Relaxed structures: I-4 BAsO4(100) on Fm-3m Xe(100)

2 cells of BAsO4(100) on 3 of Xe(100), with [010] along [011]; the film is strained by −2.7% and −4.6% in the plane and +1.9% along its normal. The learned potential PET-MAD placed the film on the substrate, for up to three pairs of terminations. DFT then relaxed up to 6 Å on each side of the interface, with the rest of the substrate held and the rest of the film rigid, and the same atoms of each slab alone.

The interface (18 As, 18 B, 72 O and 18 Xe atoms), relaxed in r2SCAN+rVV10:
126
Lattice="4.3282 0 0 0 12.9845 0 0 0 53.76" pbc="T T F"
Xe 2.141 2.17 7.295
Xe 2.141 6.498 7.295
Xe 2.141 10.826 7.295
Xe 4.317 4.323 10.453
Xe 4.317 8.651 10.453
Xe 4.317 12.979 10.453
Xe 2.164 2.164 13.573
Xe 2.164 6.492 13.573
Xe 2.164 10.82 13.573
Xe 0 0 16.633
Xe 0 4.328 16.633
Xe 0 8.656 16.633
Xe 2.122 2.174 19.731
Xe 2.075 6.44 19.787
Xe 2.088 10.779 19.894
Xe 4.198 0.215 22.873
Xe 4.091 8.377 23.019
Xe 1.81 4.194 23.671
O 1.728 1.234 25.785
O 1.73 7.732 25.794
O 3.75 5.797 26.335
O 3.725 12.268 26.34
As 2.398 0.265 26.86
As 2.408 6.758 26.858
B 0.149 5.188 27.318
B 0.13 11.675 27.329
O 1.44 5.473 27.581
O 1.419 11.975 27.591
O 3.857 4.228 28.11
O 3.848 10.713 28.122
O 3.144 0.839 28.312
O 3.147 7.331 28.316
O 1.489 2.466 28.537
O 1.489 8.958 28.543
B 2.448 1.643 29.28
As 0.304 3.332 29.337
B 2.448 8.133 29.283
As 0.302 9.819 29.346
O 3.416 2.432 30.054
O 3.414 8.92 30.065
O 1.674 0.923 30.318
O 1.672 7.412 30.317
O 1.04 4.168 30.595
O 1.042 10.662 30.598
O 3.634 5.704 30.822
O 3.634 12.198 30.821
As 2.431 0.107 31.585
B 0.269 4.931 31.589
As 2.43 6.599 31.585
B 0.268 11.424 31.589
O 1.222 5.716 32.356
O 1.222 12.208 32.356
O 3.836 4.153 32.569
O 3.836 10.645 32.569
O 3.201 0.911 32.855
O 3.201 7.403 32.855
O 1.486 2.469 33.071
O 1.486 8.961 33.071
B 2.437 1.681 33.847
As 0.273 3.347 33.846
B 2.437 8.173 33.847
As 0.273 9.84 33.846
O 3.387 2.47 34.621
O 3.387 8.962 34.621
O 1.672 0.907 34.834
O 1.672 7.399 34.834
O 1.037 4.157 35.12
O 1.037 10.649 35.12
O 3.65 5.715 35.337
O 3.65 12.207 35.337
As 2.437 0.101 36.111
B 0.273 4.927 36.112
As 2.437 6.593 36.111
B 0.273 11.419 36.112
O 1.222 5.716 36.886
O 1.222 12.208 36.886
O 3.836 4.153 37.099
O 3.836 10.645 37.099
O 3.201 0.911 37.385
O 3.201 7.403 37.385
O 1.486 2.469 37.602
O 1.486 8.961 37.602
B 2.437 1.681 38.377
As 0.273 3.347 38.376
B 2.437 8.173 38.377
As 0.273 9.84 38.376
O 3.387 2.47 39.151
O 3.387 8.962 39.151
O 1.672 0.907 39.364
O 1.672 7.399 39.364
O 1.037 4.157 39.651
O 1.037 10.649 39.651
O 3.65 5.715 39.867
O 3.65 12.207 39.867
As 2.437 0.101 40.641
B 0.273 4.927 40.642
As 2.437 6.593 40.641
B 0.273 11.419 40.642
O 1.234 5.699 41.411
O 1.234 12.191 41.411
O 3.829 4.161 41.629
O 3.829 10.653 41.629
O 3.192 0.908 41.919
O 3.192 7.401 41.919
O 1.453 2.417 42.174
O 1.453 8.909 42.174
B 2.424 1.634 42.947
As 0.239 3.325 42.888
B 2.424 8.126 42.947
As 0.239 9.817 42.888
O 3.378 2.462 43.689
O 3.378 8.954 43.689
O 1.73 0.836 43.933
O 1.73 7.328 43.933
O 1.023 4.229 44.109
O 1.023 10.721 44.109
O 3.464 5.497 44.665
O 3.464 11.989 44.665
B 0.426 5.189 44.91
B 0.426 11.682 44.91
As 2.483 0.282 45.385
As 2.483 6.774 45.385
O 1.164 5.771 45.904
O 1.164 12.263 45.904
O 3.16 1.252 46.456
O 3.16 7.745 46.456

The strained slab of I-4 BAsO4(100) alone (18 As, 18 B and 72 O atoms), relaxed in r2SCAN+rVV10:
108
Lattice="4.3282 0 0 0 12.9845 0 0 0 34.56" pbc="T T F"
O 1.714 1.251 6.953
O 1.713 7.744 6.953
O 3.709 5.785 7.498
O 3.709 12.276 7.499
As 2.385 0.277 8.021
As 2.384 6.77 8.02
B 0.117 5.197 8.487
B 0.118 11.688 8.488
O 1.407 5.494 8.753
O 1.407 11.985 8.753
O 3.838 4.233 9.284
O 3.837 10.725 9.284
O 3.134 0.844 9.477
O 3.134 7.337 9.476
O 1.481 2.473 9.708
O 1.481 8.965 9.708
B 2.441 1.647 10.447
B 2.441 8.14 10.447
As 0.294 3.337 10.506
As 0.294 9.83 10.506
O 3.41 2.433 11.225
O 3.409 8.926 11.225
O 1.668 0.924 11.485
O 1.668 7.417 11.485
O 1.034 4.173 11.763
O 1.034 10.666 11.763
O 3.629 5.709 11.988
O 3.629 12.201 11.987
As 2.426 0.111 12.751
B 0.263 4.936 12.755
As 2.426 6.603 12.751
B 0.263 11.428 12.755
O 1.219 5.719 13.524
O 1.219 12.211 13.524
O 3.832 4.156 13.736
O 3.832 10.648 13.736
O 3.198 0.913 14.023
O 3.198 7.406 14.023
O 1.482 2.471 14.239
O 1.482 8.963 14.239
B 2.433 1.683 15.014
As 0.269 3.35 15.013
B 2.433 8.176 15.014
As 0.269 9.842 15.013
O 3.383 2.472 15.789
O 3.383 8.965 15.789
O 1.668 0.91 16.002
O 1.668 7.402 16.002
O 1.034 4.16 16.288
O 1.034 10.652 16.288
O 3.646 5.717 16.504
O 3.646 12.21 16.504
As 2.433 0.104 17.278
B 0.269 4.93 17.279
As 2.433 6.596 17.278
B 0.269 11.422 17.279
O 1.219 5.719 18.054
O 1.219 12.211 18.054
O 3.832 4.156 18.267
O 3.832 10.648 18.267
O 3.198 0.913 18.553
O 3.198 7.406 18.553
O 1.482 2.471 18.769
O 1.482 8.963 18.769
B 2.433 1.683 19.544
As 0.269 3.35 19.543
B 2.433 8.176 19.544
As 0.269 9.842 19.543
O 3.383 2.472 20.319
O 3.383 8.965 20.319
O 1.668 0.91 20.532
O 1.668 7.402 20.532
O 1.034 4.16 20.818
O 1.034 10.652 20.818
O 3.646 5.717 21.034
O 3.646 12.21 21.034
As 2.433 0.104 21.808
B 0.269 4.93 21.809
As 2.433 6.596 21.808
B 0.269 11.422 21.809
O 1.23 5.702 22.578
O 1.23 12.194 22.578
O 3.825 4.164 22.797
O 3.825 10.656 22.797
O 3.188 0.911 23.086
O 3.188 7.403 23.086
O 1.449 2.419 23.342
O 1.449 8.911 23.342
B 2.42 1.637 24.115
As 0.236 3.328 24.055
B 2.42 8.129 24.115
As 0.236 9.82 24.055
O 3.375 2.465 24.857
O 3.375 8.957 24.857
O 1.727 0.839 25.1
O 1.727 7.331 25.1
O 1.019 4.231 25.277
O 1.019 10.724 25.277
O 3.46 5.5 25.832
O 3.46 11.992 25.832
B 0.422 5.192 26.077
B 0.422 11.684 26.077
As 2.479 0.285 26.553
As 2.479 6.777 26.553
O 1.16 5.773 27.071
O 1.16 12.266 27.071
O 3.156 1.255 27.623
O 3.156 7.747 27.623
